Relaxed crystal structures

GdSb8(BF3)2(BF4)5F38 (Cm), relaxed in r2SCAN+rVV10:
{"group": "Cm", "cell": {"a": 11.261, "b": 12.701, "c": 15.206, "beta": 91.78}, "sites": [["Gd", "2a", 0.1265, 0, 0.3587], ["Sb", "2a", 0.0173, 0, 0.1341], ["F", "4b", 0.0199, 0.147, 0.1391], ["F", "4b", 1.0127, 0.1391, 0.3995], ["F", "2a", 0.1644, 0, 0.2139], ["F", "2a", 0.9619, 0, 0.257], ["F", "2a", 0.1077, 0, 0.0337], ["F", "2a", 0.8676, 0, 0.0797], ["Sb", "2a", 0.5155, 0, 0.063], ["B", "2a", 0.5821, 0, 0.24], ["F", "4b", 0.5182, 0.1457, 0.0751], ["F", "4b", 0.5938, 0.0904, 0.2811], ["F", "2a", 0.6498, 0, 0.1575], ["F", "2a", 0.4562, 0, 0.1884], ["F", "2a", 0.6363, 0, -0.0162], ["F", "2a", 0.3681, 0, 0.0063], ["Sb", "2a", 0.2508, 0, 0.619], ["B", "2a", 0.2455, 0, 0.8024], ["F", "4b", 0.2356, 0.1438, 0.6292], ["F", "4b", 0.2469, 0.0909, 0.8438], ["F", "2a", 0.3473, 0, 0.734], ["F", "2a", 0.1476, 0, 0.7291], ["F", "2a", 0.3816, 0, 0.5497], ["F", "2a", 0.138, 0, 0.5217], ["Sb", "2a", 0.7429, 0, 0.6228], ["B", "2a", 0.7468, 0, 0.8063], ["F", "4b", 0.7391, 0.1443, 0.6407], ["F", "4b", 0.75, 0.0909, 0.8487], ["F", "2a", 0.8451, 0, 0.7372], ["F", "2a", 0.6453, 0, 0.7381], ["F", "2a", 0.8729, 0, 0.5509], ["F", "2a", 0.6162, 0, 0.5437], ["Sb", "4b", 0.0011, 0.2397, 0.8889], ["B", "4b", -0.0065, 0.2494, 0.7052], ["F", "4b", -0.0067, 0.3856, 0.8794], ["F", "4b", 0.0023, 0.0971, 0.8643], ["F", "4b", -0.0109, 0.3403, 0.6622], ["F", "4b", -0.0043, 0.1588, 0.6617], ["F", "4b", 0.0953, 0.2514, 0.7736], ["F", "4b", 0.8967, 0.2464, 0.7728], ["F", "4b", 0.1381, 0.2367, 0.9582], ["F", "4b", 0.876, 0.2305, 0.9636], ["Sb", "4b", 0.394, 0.2423, 0.4025], ["B", "4b", 0.2424, 0.2259, 0.1845], ["F", "4b", 0.2766, 0.3415, 0.3779], ["F", "4b", 0.2795, 0.1207, 0.3993], ["F", "4b", 0.2602, 0.3245, 0.1649], ["F", "4b", 0.2788, 0.151, 0.1325], ["F", "4b", 0.4131, 0.2228, 0.2813], ["F", "4b", 0.1814, 0.2011, 0.2554], ["F", "4b", 0.3683, 0.2619, 0.5215], ["F", "4b", 0.0179, 0.3481, 0.432]]}

FeSb8(BF4)7F36 (Cm), relaxed in r2SCAN+rVV10:
{"group": "Cm", "cell": {"a": 11.451, "b": 13.065, "c": 13.67, "beta": 90.76}, "sites": [["Fe", "2a", 0.0578, 0, 0.3501], ["Sb", "2a", 0.0073, 0, 0.1152], ["F", "4b", 0.0091, 0.1433, 0.1234], ["F", "4b", 0.9983, 0.1198, 0.3806], ["F", "2a", 0.1323, 0, 0.2219], ["F", "2a", 0.9206, 0, 0.2362], ["F", "2a", 0.1256, 0, 0.0235], ["F", "2a", 0.8784, 0, 0.0313], ["Sb", "2a", 0.5016, 0, 0.104], ["B", "2a", 0.5002, 0, 0.3082], ["F", "4b", 0.5024, 0.1414, 0.1195], ["F", "4b", 0.4988, 0.0883, 0.3556], ["F", "2a", 0.5983, 0, 0.2336], ["F", "2a", 0.4026, 0, 0.2299], ["F", "2a", 0.6316, 0, 0.0261], ["F", "2a", 0.3705, 0, 0.0244], ["Sb", "2a", 0.2487, 0, 0.608], ["B", "2a", 0.2469, 0, 0.8116], ["F", "4b", 0.2437, 0.141, 0.6212], ["F", "4b", 0.2476, 0.0887, 0.8569], ["F", "2a", 0.3461, 0, 0.7339], ["F", "2a", 0.1491, 0, 0.7315], ["F", "2a", 0.3736, 0, 0.5246], ["F", "2a", 0.122, 0, 0.5189], ["Sb", "2a", 0.7493, 0, 0.6087], ["B", "2a", 0.7505, 0, 0.8128], ["F", "4b", 0.75, 0.1415, 0.6229], ["F", "4b", 0.75, 0.0886, 0.8591], ["F", "2a", 0.8479, 0, 0.7361], ["F", "2a", 0.6517, 0, 0.7339], ["F", "2a", 0.8803, 0, 0.5313], ["F", "2a", 0.6206, 0, 0.5263], ["Sb", "4b", 0.0003, 0.2478, 0.8941], ["B", "4b", -0.0022, 0.2531, 0.6899], ["F", "4b", -0.0013, 0.3897, 0.8815], ["F", "4b", 0.0005, 0.1075, 0.8729], ["F", "4b", -0.0037, 0.3423, 0.6438], ["F", "4b", -0.0021, 0.1656, 0.6411], ["F", "4b", 0.0966, 0.2525, 0.7664], ["F", "4b", 0.9008, 0.2514, 0.766], ["F", "4b", 0.1323, 0.2479, 0.9726], ["F", "4b", 0.8715, 0.2461, 0.9733], ["Sb", "4b", 0.2461, 0.2506, 0.3916], ["B", "4b", 0.2541, 0.2533, 0.1878], ["F", "4b", 0.254, 0.3919, 0.3807], ["F", "4b", 0.2318, 0.1065, 0.3741], ["F", "4b", 0.2568, 0.3434, 0.1453], ["F", "4b", 0.2529, 0.1666, 0.1392], ["F", "4b", 0.348, 0.2466, 0.2697], ["F", "4b", 0.1521, 0.254, 0.264], ["F", "4b", 0.3725, 0.2329, 0.4744], ["F", "4b", 0.1225, 0.2565, 0.4762]]}

Sb(BF4)F4 (Cmcm), relaxed in rev-vdW-DF2:
{"group": "Cmcm", "cell": {"a": 5.934, "b": 14.19, "c": 6.734}, "sites": [["Sb", "4c", 0, 0.1091, 0.25], ["B", "4c", 0, 0.3087, 0.25], ["F", "8f", 0, 0.1235, 0.528], ["F", "8f", 0, 0.3542, 0.0774], ["F", "8g", 0.1915, 0.2335, 0.25], ["F", "8g", 0.2519, 0.0301, 0.25]]}

MnWSb7(BF4)7F36 (Cmm2), relaxed in r2SCAN+rVV10:
{"group": "Cmm2", "cell": {"a": 11.414, "b": 13.12, "c": 13.692}, "sites": [["Mn", "2a", 0, 0, 0], ["W", "2a", 0, 0, 0.2603], ["Sb", "2b", 0, 0.5, 0.2783], ["Sb", "4c", 0.25, 0.25, 0.9924], ["Sb", "4d", 0.2503, 0, 0.7764], ["Sb", "4e", 0, 0.2483, 0.4919], ["B", "2b", 0, 0.5, 0.0747], ["B", "4c", 0.25, 0.25, 0.1958], ["B", "4d", 0.248, 0, 0.5726], ["B", "4e", 0, 0.252, 0.6957], ["F", "4d", 0.1094, 0, 0.1593], ["F", "4d", 0.1165, 0, 0.352], ["F", "4d", 0.1189, 0, 0.8594], ["F", "4d", 0.1503, 0, 0.65], ["F", "4d", 0.3473, 0, 0.6499], ["F", "4d", 0.3697, 0, 0.3581], ["F", "4d", 0.3783, 0, 0.8582], ["F", "4d", 0.4017, 0, 0.152], ["F", "4e", 0, 0.108, 0.5101], ["F", "4e", 0, 0.1372, 0.0199], ["F", "4e", 0, 0.1401, 0.261], ["F", "4e", 0, 0.1645, 0.7436], ["F", "4e", 0, 0.3409, 0.741], ["F", "4e", 0, 0.3589, 0.2648], ["F", "4e", 0, 0.3895, 0.5048], ["F", "4e", 0, 0.412, 0.028], ["F", "8f", 0.0983, 0.2508, 0.6188], ["F", "8f", 0.1267, 0.2606, 0.906], ["F", "8f", 0.1295, 0.2467, 0.4115], ["F", "8f", 0.1525, 0.2557, 0.1193], ["F", "8f", 0.2421, 0.1086, 0.0065], ["F", "8f", 0.2448, 0.1623, 0.2434], ["F", "8f", 0.2463, 0.1405, 0.7613], ["F", "8f", 0.2485, 0.0881, 0.5261]]}

GdSb8(BF3)2(BF4)5F38 (Pm), relaxed in r2SCAN+rVV10:
{"group": "Pm", "cell": {"a": 11.413, "b": 13.132, "c": 7.501, "beta": 113.57}, "sites": [["Gd", "1a", 0.1535, 0, 0.7782], ["Sb", "1a", 0.0588, 0, 0.2575], ["F", "2c", 0.0628, 0.1421, 0.2534], ["F", "2c", 0.2007, 0.1462, 0.732], ["F", "1a", -0.0089, 0, 0.4577], ["F", "1a", 0.2178, 0, 0.4775], ["F", "1a", 0.1457, 0, 0.081], ["F", "1a", 0.8984, 0, 0.0522], ["Sb", "1a", 0.5551, 0, 0.2037], ["B", "1a", 0.6553, 0, 0.6098], ["F", "2c", 0.5573, 0.1402, 0.2285], ["F", "2c", 0.6799, 0.0879, 0.7016], ["F", "1a", 0.7165, 0, 0.4564], ["F", "1a", 0.5183, 0, 0.4514], ["F", "1a", 0.6437, 0, 0.0459], ["F", "1a", 0.3791, 0, 0.0409], ["Sb", "1b", 0.0519, 0.5, 0.2178], ["B", "1b", 0.1537, 0.5, 0.6232], ["F", "2c", 0.0579, 0.3593, 0.2466], ["F", "2c", 0.1768, 0.412, 0.7166], ["F", "1b", 0.2136, 0.5, 0.4726], ["F", "1b", 0.0159, 0.5, 0.4672], ["F", "1b", 0.142, 0.5, 0.0614], ["F", "1b", 0.8812, 0.5, 0.0528], ["Sb", "1b", 0.5566, 0.5, 0.2253], ["B", "1b", 0.6572, 0.5, 0.6302], ["F", "2c", 0.5677, 0.3597, 0.2603], ["F", "2c", 0.6807, 0.4119, 0.723], ["F", "1b", 0.7191, 0.5, 0.4808], ["F", "1b", 0.5202, 0.5, 0.4735], ["F", "1b", 0.6415, 0.5, 0.0616], ["F", "1b", 0.3864, 0.5, 0.0584], ["Sb", "2c", 0.9531, 0.2529, 0.7857], ["B", "2c", 0.8452, 0.253, 0.3794], ["F", "2c", 0.9625, 0.1095, 0.7581], ["F", "2c", 0.9379, 0.3932, 0.7574], ["F", "2c", 0.8226, 0.1665, 0.2826], ["F", "2c", 0.8183, 0.3422, 0.2917], ["F", "2c", 0.7889, 0.2462, 0.5362], ["F", "2c", 0.9839, 0.2555, 0.5347], ["F", "2c", 0.8581, 0.2407, 0.9329], ["F", "2c", 0.1195, 0.2581, 0.9652], ["Sb", "2c", 0.4382, 0.2532, 0.7813], ["B", "2c", 0.3495, 0.2512, 0.3762], ["F", "2c", 0.4402, 0.1115, 0.768], ["F", "2c", 0.4304, 0.393, 0.737], ["F", "2c", 0.3241, 0.1646, 0.277], ["F", "2c", 0.3276, 0.3404, 0.2866], ["F", "2c", 0.2837, 0.2506, 0.5203], ["F", "2c", 0.4828, 0.2475, 0.5351], ["F", "2c", 0.3717, 0.2662, 0.9671], ["F", "2c", 0.6113, 0.2561, 0.9368]]}

FeSb8(BF4)7F36 (Pm), relaxed in r2SCAN+rVV10:
{"group": "Pm", "cell": {"a": 11.452, "b": 13.084, "c": 7.389, "beta": 112.63}, "sites": [["Fe", "1a", 0.1063, 0, 0.7561], ["Sb", "1a", 0.0656, 0, 0.2498], ["F", "2c", 0.0646, 0.143, 0.2455], ["F", "2c", 0.1855, 0.1134, 0.7403], ["F", "1a", 0.0014, 0, 0.462], ["F", "1a", 0.2303, 0, 0.4372], ["F", "1a", 0.1314, 0, 0.0382], ["F", "1a", 0.9014, 0, 0.0597], ["Sb", "1a", 0.5543, 0, 0.2083], ["B", "1a", 0.6569, 0, 0.6178], ["F", "2c", 0.562, 0.1412, 0.2384], ["F", "2c", 0.6824, 0.0883, 0.712], ["F", "1a", 0.7164, 0, 0.4615], ["F", "1a", 0.5216, 0, 0.4656], ["F", "1a", 0.6455, 0, 0.0502], ["F", "1a", 0.3833, 0, 0.0549], ["Sb", "1b", 0.0513, 0.5, 0.2134], ["B", "1b", 0.1535, 0.5, 0.6222], ["F", "2c", 0.0574, 0.3586, 0.2416], ["F", "2c", 0.1763, 0.4116, 0.7159], ["F", "1b", 0.2122, 0.5, 0.4671], ["F", "1b", 0.0165, 0.5, 0.4676], ["F", "1b", 0.1402, 0.5, 0.0519], ["F", "1b", 0.8817, 0.5, 0.0533], ["Sb", "1b", 0.5526, 0.5, 0.2159], ["B", "1b", 0.6557, 0.5, 0.6245], ["F", "2c", 0.5616, 0.3589, 0.248], ["F", "2c", 0.6797, 0.4116, 0.7181], ["F", "1b", 0.7149, 0.5, 0.469], ["F", "1b", 0.5194, 0.5, 0.4712], ["F", "1b", 0.6403, 0.5, 0.0525], ["F", "1b", 0.3835, 0.5, 0.0546], ["Sb", "2c", 0.9485, 0.2503, 0.7839], ["B", "2c", 0.8448, 0.2506, 0.3749], ["F", "2c", 0.9499, 0.1057, 0.7482], ["F", "2c", 0.9363, 0.3915, 0.7583], ["F", "2c", 0.8232, 0.1633, 0.28], ["F", "2c", 0.8194, 0.34, 0.2862], ["F", "2c", 0.7875, 0.2461, 0.5344], ["F", "2c", 0.9824, 0.2525, 0.5316], ["F", "2c", 0.8565, 0.2398, 0.9388], ["F", "2c", 0.1155, 0.2523, 0.9521], ["Sb", "2c", 0.4455, 0.2509, 0.7854], ["B", "2c", 0.3452, 0.2507, 0.3767], ["F", "2c", 0.4438, 0.1094, 0.7675], ["F", "2c", 0.4354, 0.3919, 0.7475], ["F", "2c", 0.3223, 0.165, 0.275], ["F", "2c", 0.3217, 0.3412, 0.2899], ["F", "2c", 0.2856, 0.2468, 0.5312], ["F", "2c", 0.4814, 0.2488, 0.5315], ["F", "2c", 0.3612, 0.2563, 0.9533], ["F", "2c", 0.6156, 0.2551, 0.9437]]}

FeTaSb7(BF4)7F36 (Pm), relaxed in r2SCAN+rVV10:
{"group": "Pm", "cell": {"a": 11.446, "b": 13.092, "c": 7.402, "beta": 112.71}, "sites": [["Fe", "1a", 0.1078, 0, 0.7596], ["Ta", "1a", 0.0653, 0, 0.2514], ["F", "2c", 0.0642, 0.1438, 0.2428], ["F", "2c", 0.186, 0.1132, 0.7392], ["F", "1a", 0.0033, 0, 0.4647], ["F", "1a", 0.2324, 0, 0.4354], ["F", "1a", 0.1304, 0, 0.0375], ["F", "1a", 0.9007, 0, 0.0574], ["Sb", "1a", 0.5541, 0, 0.2083], ["B", "1a", 0.6565, 0, 0.6174], ["F", "2c", 0.5619, 0.1411, 0.2381], ["F", "2c", 0.6818, 0.0882, 0.7112], ["F", "1a", 0.7163, 0, 0.4615], ["F", "1a", 0.5211, 0, 0.4646], ["F", "1a", 0.6456, 0, 0.051], ["F", "1a", 0.3828, 0, 0.0548], ["Sb", "1b", 0.0513, 0.5, 0.2132], ["B", "1b", 0.1533, 0.5, 0.6216], ["F", "2c", 0.0574, 0.3588, 0.2412], ["F", "2c", 0.1761, 0.4117, 0.7152], ["F", "1b", 0.2122, 0.5, 0.4671], ["F", "1b", 0.0162, 0.5, 0.4668], ["F", "1b", 0.1404, 0.5, 0.0521], ["F", "1b", 0.8816, 0.5, 0.0528], ["Sb", "1b", 0.5527, 0.5, 0.2162], ["B", "1b", 0.6557, 0.5, 0.6242], ["F", "2c", 0.5617, 0.359, 0.2482], ["F", "2c", 0.6796, 0.4117, 0.7178], ["F", "1b", 0.7151, 0.5, 0.4693], ["F", "1b", 0.5192, 0.5, 0.4707], ["F", "1b", 0.6405, 0.5, 0.0533], ["F", "1b", 0.3834, 0.5, 0.0544], ["Sb", "2c", 0.9488, 0.2503, 0.7842], ["B", "2c", 0.8455, 0.2504, 0.3757], ["F", "2c", 0.9503, 0.1058, 0.7486], ["F", "2c", 0.9364, 0.3913, 0.7586], ["F", "2c", 0.8243, 0.163, 0.2812], ["F", "2c", 0.8197, 0.3396, 0.2865], ["F", "2c", 0.7878, 0.2459, 0.5344], ["F", "2c", 0.983, 0.2525, 0.5325], ["F", "2c", 0.8563, 0.2396, 0.9382], ["F", "2c", 0.116, 0.2521, 0.9519], ["Sb", "2c", 0.4456, 0.251, 0.7855], ["B", "2c", 0.3453, 0.2508, 0.3771], ["F", "2c", 0.4442, 0.1096, 0.7682], ["F", "2c", 0.4353, 0.3918, 0.747], ["F", "2c", 0.3224, 0.1653, 0.2752], ["F", "2c", 0.3219, 0.3413, 0.2907], ["F", "2c", 0.2856, 0.2466, 0.5311], ["F", "2c", 0.4816, 0.2487, 0.532], ["F", "2c", 0.3612, 0.2566, 0.9527], ["F", "2c", 0.6158, 0.2554, 0.9442]]}

FeSb8(BF4)7F36 (Pm), relaxed in r2SCAN+rVV10:
{"group": "Pm", "cell": {"a": 11.553, "b": 13.41, "c": 7.41, "beta": 113.83}, "sites": [["Sb", "1a", 0.085, 0, 0.755], ["Fe", "1a", 0.055, 0, 0.2472], ["F", "2c", 0.0545, 0.1303, 0.2433], ["F", "2c", 0.184, 0.1101, 0.7534], ["F", "1a", -0.0178, 0, 0.4645], ["F", "1a", 0.2031, 0, 0.4436], ["F", "1a", 0.1416, 0, 0.0449], ["F", "1a", 0.9058, 0, 0.0552], ["Sb", "1a", 0.5544, 0, 0.2388], ["B", "1a", 0.652, 0, 0.6507], ["F", "2c", 0.5603, 0.1379, 0.2682], ["F", "2c", 0.6762, 0.0863, 0.7445], ["F", "1a", 0.7143, 0, 0.4994], ["F", "1a", 0.5177, 0, 0.4904], ["F", "1a", 0.6483, 0, 0.0884], ["F", "1a", 0.3845, 0, 0.0731], ["Sb", "1b", 0.0456, 0.5, 0.2488], ["B", "1b", 0.1491, 0.5, 0.6601], ["F", "2c", 0.0517, 0.3617, 0.2744], ["F", "2c", 0.1715, 0.4137, 0.7537], ["F", "1b", 0.207, 0.5, 0.5063], ["F", "1b", 0.0116, 0.5, 0.501], ["F", "1b", 0.1375, 0.5, 0.095], ["F", "1b", 0.8751, 0.5, 0.0886], ["Sb", "1b", 0.5436, 0.5, 0.2407], ["B", "1b", 0.6454, 0.5, 0.6521], ["F", "2c", 0.5522, 0.3622, 0.2723], ["F", "2c", 0.6701, 0.4138, 0.7468], ["F", "1b", 0.7053, 0.5, 0.4991], ["F", "1b", 0.5099, 0.5, 0.4949], ["F", "1b", 0.63, 0.5, 0.0791], ["F", "1b", 0.3739, 0.5, 0.0772], ["Sb", "2c", 0.9371, 0.2627, 0.8227], ["B", "2c", 0.8381, 0.2631, 0.4104], ["F", "2c", 0.9314, 0.1235, 0.7718], ["F", "2c", 0.9319, 0.4007, 0.8054], ["F", "2c", 0.8171, 0.1761, 0.322], ["F", "2c", 0.8113, 0.3486, 0.3144], ["F", "2c", 0.778, 0.2635, 0.5667], ["F", "2c", 0.9734, 0.267, 0.5712], ["F", "2c", 0.8469, 0.2528, 0.9767], ["F", "2c", 0.1074, 0.2568, 0.98], ["Sb", "2c", 0.4415, 0.2504, 0.8128], ["B", "2c", 0.3397, 0.2492, 0.4015], ["F", "2c", 0.4424, 0.1122, 0.7953], ["F", "2c", 0.4279, 0.388, 0.7761], ["F", "2c", 0.3197, 0.1654, 0.3013], ["F", "2c", 0.3148, 0.3375, 0.3141], ["F", "2c", 0.281, 0.2446, 0.5544], ["F", "2c", 0.4771, 0.2498, 0.562], ["F", "2c", 0.3546, 0.2525, 0.974], ["F", "2c", 0.611, 0.2567, 0.9784]]}
